Relaxed surfaces of Al3VO7 (R3)

Miller indices refer to the conventional cell with roughly a = 7.3 Å, c = 6.7 Å. A slab's termination, or an adsorbate's site, needn't be the most stable one. Unless it was free, the lattice is the bulk crystal's, which may come from another functional.

A (01-12) slab (12 Al, 28 O and 4 V atoms), relaxed in r2SCAN with the first 18 atoms held:
44
Lattice="4.8157 0 0 0 7.4202 0 0 0 26.6035" pbc="T T F"
Al 3.962 1.509 11.091
V 2.219 3.71 11.442
Al 3.375 6.292 11.392
O 0.752 2.784 11.491
O 4.754 0 11.689
O 3.816 4.789 12.332
O 3.294 2.293 12.6
Al 4.799 3.33 13.134
O 2.336 6.734 13.15
O 1.632 4.049 13.453
O 0.909 1.612 13.883
Al 3.061 5.219 14.026
Al 2.475 2.582 14.327
V 1.318 0 14.377
O 4.667 6.494 14.426
O 3.853 3.71 14.624
O 2.915 1.079 15.267
O 2.393 6.003 15.535
O 4.025 6.545 7.235
O 2.866 1.479 7.803
O 0.156 3.754 7.863
Al 0.217 5.403 8.159
O 1.635 6.438 8.495
V 3.174 7.361 8.461
Al 4.073 2.535 8.592
O 4.769 1.079 9.369
O 4.241 5.985 9.664
O 3.216 2.98 10.129
Al 0.908 7.042 10.225
O 2.558 0.32 10.454
O 1.817 5.301 10.868
O 1.424 3.053 16.087
Al 3.926 7.003 16.154
O 0.743 0.352 16.368
Al 2.167 1.572 16.949
O 4.805 5.416 16.873
O 3.765 2.76 17.22
Al 1.609 6.252 17.184
V 0.391 3.738 17.519
O 2.913 0.023 17.576
O 1.941 4.896 18.226
O 1.58 2.388 18.474
Al 2.893 3.543 18.672
O 4.491 3.959 19.186

A (02-21) slab (12 Al, 28 O and 4 V atoms), relaxed in r2SCAN with the first 18 atoms held:
44
Lattice="6.1405 0 0 -1.6572 5.9126 0 0 0 25.7371" pbc="T T F"
O 4.272 1.841 10.833
Al 2.684 5.861 11.027
O 2.506 4.11 11.515
O 2.545 0.094 11.61
Al 2.634 2.181 11.567
V 0.41 4.345 11.761
O 0.793 2.276 12.042
O -1.061 4.299 12.68
O 4.785 0.166 13.058
O 2.973 2.402 13.327
Al 3.094 4.203 13.324
O 1.202 4.17 13.722
Al 1.271 2.276 13.916
O 1.093 0.525 14.404
O -0.526 2.422 14.499
Al -0.436 4.509 14.455
V 5.138 0.76 14.649
O 3.863 4.604 14.931
O 3.128 1.322 7.298
O 1.181 3.829 7.374
Al 1.131 5.514 7.713
O -0.594 5.429 7.948
Al -0.29 3.554 8.272
O 3.971 3.684 8.541
O 5.576 1.758 8.596
V 3.503 2.018 8.81
Al 4.077 5.748 8.767
O 2.264 5.808 9.102
O 2.045 1.97 9.748
O 0.059 3.717 10.133
O 6.052 0.076 10.483
Al -0.006 1.876 10.48
O 3.669 0.703 15.481
O 1.656 2.519 15.85
O -0.129 4.752 16.237
Al 1.575 0.676 16.256
O 5.894 0.622 16.633
Al 4.315 4.486 16.761
Al 4.198 0.934 17.273
O 4.148 2.804 17.397
V 2.146 3.056 17.494
O 2.721 4.844 17.529
O 2.481 1.075 17.751
O 1.02 3.051 18.598

A (0001) slab (15 Al, 35 O and 5 V atoms), relaxed in r2SCAN with the first 19 atoms held:
55
Lattice="7.4202 0 0 3.7101 6.4261 0 0 0 25.5061" pbc="T T F"
O 0 0 11.484
O 7.082 2.843 11.627
O 8.838 4.711 11.627
O 6.341 5.298 11.627
O 4.636 0.815 11.679
O 2.098 2.004 11.679
O 4.397 3.607 11.679
V 3.71 2.142 12.306
Al 8.548 3.193 12.79
Al 5.912 3.852 12.79
Al 7.801 5.806 12.79
O 7.42 4.284 13.684
O 3.371 0.701 13.827
O 5.127 2.569 13.827
O 2.631 3.156 13.827
O 8.107 1.465 13.879
O 4.636 5.099 13.879
O 9.518 6.288 13.879
V 0 0 14.505
O 5.849 0.201 7.15
O 0.959 1.26 7.15
O 4.322 4.965 7.15
V 0 0 7.859
O 3.71 2.142 8.328
Al 4.884 0.773 8.502
Al 1.938 1.81 8.502
Al 4.309 3.843 8.502
O 1.449 0.399 9.443
O 6.35 1.056 9.443
O 8.407 2.949 9.433
O 5.77 4.097 9.433
O 3.331 4.972 9.443
O 8.083 5.807 9.433
V 7.42 4.284 10.255
Al 7.892 1.517 10.692
Al 4.788 5.259 10.692
Al 9.581 6.076 10.692
Al 4.667 0.809 15.189
Al 2.078 1.98 15.189
Al 4.386 3.637 15.189
O 3.71 2.142 15.929
O 1.409 0.489 15.99
O 6.292 0.975 15.99
O 3.429 4.962 15.99
O 8.382 2.93 16.262
O 5.767 4.128 16.262
O 8.112 5.794 16.262
Al 7.545 1.576 17.124
Al 5.012 5.53 17.124
Al 9.703 5.747 17.124
V 7.42 4.284 17.586
O 0 0 18.029
O 6.951 2.791 18.286
O 8.948 4.625 18.286
O 6.361 5.437 18.286

A (3-2-12) slab (18 Al, 42 O and 6 V atoms), relaxed in r2SCAN with the first 22 atoms held:
66
Lattice="6.1405 0 0 -1.4131 8.7323 0 0 0 24.7546" pbc="T T F"
V 2.068 1.062 11.192
O -0.62 4.24 11.324
O 4.163 0.789 11.395
O 0.596 1.968 11.351
Al 1.221 3.756 11.359
O 1.56 5.53 11.357
Al 4.751 2.595 11.524
O 4.202 6.696 11.48
O 2.859 2.987 11.607
Al -0.142 6.099 11.553
O 0.302 8.141 11.586
V 3.725 6.641 13.148
Al 4.291 0.604 13.315
O 2.45 1.087 13.28
O 4.631 2.377 13.313
O 2.254 7.548 13.307
O 1.132 3.544 13.436
O -0.32 6.369 13.351
Al 2.928 2.947 13.509
O 3.372 4.989 13.542
Al 0.268 8.175 13.48
O 4.517 8.567 13.563
O 3.749 7.477 6.748
O 0.755 8.339 6.945
O 2.726 3.071 7.198
O 0.71 1.686 7.322
V 2.138 7.389 7.403
Al 5.917 0.247 7.487
Al 2.53 1.376 7.526
Al 1.123 3.465 7.649
O -0.571 4.149 7.613
O 1.636 5.776 7.562
O 4.211 0.762 7.737
V 5.11 4.241 9.223
O 4.566 8.58 9.241
O 3.608 5.206 9.324
O 2.392 7.401 9.279
O 1.072 3.918 9.419
O 2.498 1.092 9.491
Al 1.673 5.675 9.523
Al 4.348 0.683 9.578
O -0.238 6.133 9.627
O 4.755 2.561 9.652
Al 4.24 6.903 9.693
V 0.667 3.563 15.121
O 4.096 6.682 15.226
O 4.163 0.399 15.302
O 2.792 3.216 15.308
O 5.322 4.424 15.294
O 0.14 8.016 15.257
O 0.266 1.898 15.415
O 1.517 5.422 15.44
Al 3.391 5.01 15.475
Al -0.185 6.245 15.507
Al 4.573 8.556 15.474
V 3.785 0.362 17.011
O 5.74 0.213 17.234
Al 2.839 3 17.164
Al 0.024 1.939 17.254
O 1.013 3.412 17.254
O 3.122 4.814 17.297
Al 1.601 5.78 17.308
O -0.08 6.105 17.28
O 2.295 1.232 17.356
O 4.438 2.243 17.583
O 2.149 7.522 17.566
